Relaxed surfaces of Ca2SnO4 (Pbam)

Miller indices refer to the conventional cell with roughly a = 5.7 Å, b = 9.7 Å, c = 3.3 Å. A slab's termination, or an adsorbate's site, needn't be the most stable one. Unless it was free, the lattice is the bulk crystal's, which may come from another functional.

A (111) slab (16 Ca, 32 O and 8 Sn atoms), relaxed in r2SCAN:
56
Lattice="6.6083 0 0 1.6144 10.1211 0 0 0 24.9861" pbc="T T F"
O 0.916 2.359 7.541
Ca 2.041 7.491 7.816
O 3.743 3.713 7.896
Ca 5.307 2.113 7.988
O 7.766 9.518 7.987
O 6.455 7.058 8.182
O 3.575 0.647 8.55
Sn 1.842 3.757 8.542
Sn 5.926 8.944 8.621
Ca 4.73 5.581 8.71
Ca 1.297 0.532 8.906
O 3.932 8.191 8.943
O 2.326 5.658 9.155
O 6.475 4.229 9.397
O 6.004 1.437 10.186
O 2.055 2.851 10.385
Ca 7.124 6.416 10.474
O 6.147 8.718 10.643
Ca 3.749 1.361 10.808
O 4.84 6.203 10.988
Sn 6.668 3.091 11.143
Sn 4.165 8.108 11.133
O 3.523 10.018 11.209
Ca 3.027 4.838 11.473
O 2.259 7.432 11.73
Ca 7.877 9.809 11.763
O 4.747 3.341 12.036
O 0.76 4.757 12.089
O 4.384 0.585 12.897
O 0.398 2.001 12.95
Ca 5.49 5.654 13.223
O 4.5 8.031 13.256
Ca 2.117 0.503 13.513
Sn 5.085 2.25 13.843
O 3.236 5.444 13.777
Sn 2.593 7.355 13.853
O 1.919 9.259 13.999
Ca 1.395 3.981 14.178
O 7.22 6.745 14.343
Ca 6.243 9.046 14.513
O 3.089 2.491 14.601
O 5.749 3.905 14.8
O 5.278 1.113 15.589
O 4.433 9.805 15.831
O 2.827 7.271 16.043
Ca 3.848 4.81 16.08
Ca 2.028 9.881 16.276
Sn 3.302 1.584 16.444
O 1.569 4.695 16.436
Sn 7.441 6.518 16.365
O 6.912 8.404 16.804
Ca 6.445 3.229 16.998
O 5.602 5.945 16.999
O 1.402 1.629 17.09
Ca 4.718 7.972 17.17
O 4.229 2.982 17.445

A (101) slab (16 Ca, 32 O and 8 Sn atoms), relaxed in r2SCAN:
56
Lattice="6.6083 0 0 0 9.7146 0 0 0 26.506" pbc="T T F"
O 0.903 3.14 7.899
O 3.729 4.44 7.919
Ca 4.562 6.412 8.155
Ca 5.306 2.919 8.362
Sn 1.811 4.773 8.46
O 2.346 6.732 8.587
O 6.158 0.365 9.099
O 6.461 5.546 9.065
O 3.574 1.755 9.34
Ca 0.611 7.969 9.496
Ca 1.298 1.719 9.701
Sn 4.347 0.044 9.933
O 4.844 7.804 9.989
O 2.017 4.441 10.487
O 2.356 9.167 10.522
O 5.995 3.044 10.65
Ca 3.003 6.679 10.97
Sn 0.048 4.911 11.102
Ca 3.738 3.138 11.267
O 0.74 6.786 11.542
O 4.573 0.421 11.927
O 4.746 5.393 11.889
O 1.917 1.853 12.09
Ca 5.531 7.931 12.408
Sn 2.557 9.712 12.576
Ca 6.269 1.813 12.678
O 3.25 7.85 12.991
O 0.384 4.385 13.156
O 0.649 9.242 13.351
O 4.391 2.993 13.515
Ca 1.372 6.671 13.828
Sn 5.084 4.854 13.93
Ca 2.11 3.074 14.098
O 5.724 6.71 14.416
O 2.896 0.536 14.618
O 3.068 5.278 14.579
O 0.293 1.929 14.964
Ca 3.903 7.996 15.239
Sn 0.985 0.054 15.404
Ca 4.638 1.822 15.536
O 1.647 7.902 15.856
O 5.286 4.31 15.984
O 5.624 9.299 16.019
O 2.797 2.947 16.517
Sn 3.295 4.901 16.573
Ca 6.343 6.576 16.805
Ca 0.422 3.112 17.01
O 4.067 6.612 17.166
O 1.18 0.689 17.441
O 1.484 5.222 17.407
O 5.295 1.874 17.919
Sn 5.83 9.63 18.046
Ca 2.336 7.777 18.144
Ca 3.079 1.555 18.351
O 0.13 7.997 18.607
O 3.912 9.298 18.587

A (010) slab (8 Ca, 16 O and 4 Sn atoms), relaxed in r2SCAN:
28
Lattice="3.2663 0 0 0 5.7446 0 0 0 33.3367" pbc="T T F"
O 1.633 1.013 7.599
Ca 0 2.368 7.845
O 0 4.398 8.901
Sn 1.633 5.725 9.333
O 0 1.271 9.92
Ca 0 3.277 11.193
O 1.633 4.947 11.218
Ca 0 0.399 12.439
O 1.633 2.081 12.381
O 0 4.171 13.755
Sn 1.633 2.864 14.248
O 0 1.566 14.719
Ca 0 5.343 15.998
O 1.633 3.656 16.112
O 1.633 0.784 17.224
Ca 0 2.471 17.338
O 0 4.439 18.618
Sn 1.633 5.736 19.089
O 0 1.299 19.582
Ca 0 3.271 20.897
O 1.633 4.954 20.956
Ca 0 0.404 22.143
O 1.633 2.075 22.119
O 0 4.143 23.417
Sn 1.633 2.852 24.004
O 0 1.526 24.436
Ca 0 5.241 25.491
O 1.633 3.885 25.737

A (011) slab (16 Ca, 32 O and 8 Sn atoms), relaxed in r2SCAN:
56
Lattice="5.7446 0 0 0 10.249 0 0 0 27.0494" pbc="T T F"
O 2.151 2.414 7.466
Ca 2.393 7.769 7.652
O 4.152 8.81 8.242
Sn 2.83 3.959 8.382
O 3.478 5.776 8.39
O 1.306 9.744 8.377
Ca 3.233 0.565 8.634
Ca 0.495 1.788 9.072
O 0.854 6.965 9.065
O 4.268 3.079 9.492
Sn 5.699 8.737 9.545
O 1.529 3.962 9.925
Ca 5.349 5.353 10.064
O 4.975 0.287 10.267
O 2.133 1.304 10.615
Ca 2.461 6.575 10.657
O 4.461 7.693 11.029
Sn 2.912 3.014 11.325
O 1.31 8.644 11.357
O 3.692 4.822 11.732
Ca 3.292 9.823 11.739
O 0.814 5.869 12.121
Ca 0.42 0.825 12.194
O 4.225 2.093 12.655
Sn 0.028 7.661 12.681
O 1.609 2.988 12.961
Ca 5.376 4.216 13.289
O 4.978 9.409 13.344
O 2.106 0.239 13.705
Ca 2.503 5.432 13.76
O 4.481 6.66 14.089
Sn 2.901 1.987 14.368
O 1.353 7.556 14.395
O 3.686 3.78 14.929
Ca 3.292 8.823 14.855
O 0.82 4.826 15.318
Ca 0.42 10.075 15.31
O 4.182 1.004 15.693
Sn 0.04 6.634 15.725
O 1.589 1.955 16.021
Ca 5.334 3.074 16.393
O 5.005 8.345 16.435
O 2.103 9.361 16.782
Ca 2.477 4.295 16.986
O 4.401 5.686 17.124
Sn 2.827 0.911 17.505
O 1.396 6.569 17.557
O 3.726 2.683 17.984
Ca 3.368 7.86 17.977
Ca 0.361 9.083 18.415
O 0.605 3.872 18.659
Sn 5.702 5.689 18.667
O 4.178 10.154 18.673
O 1.28 0.838 18.807
Ca 5.265 1.88 19.397
O 5.023 7.234 19.584
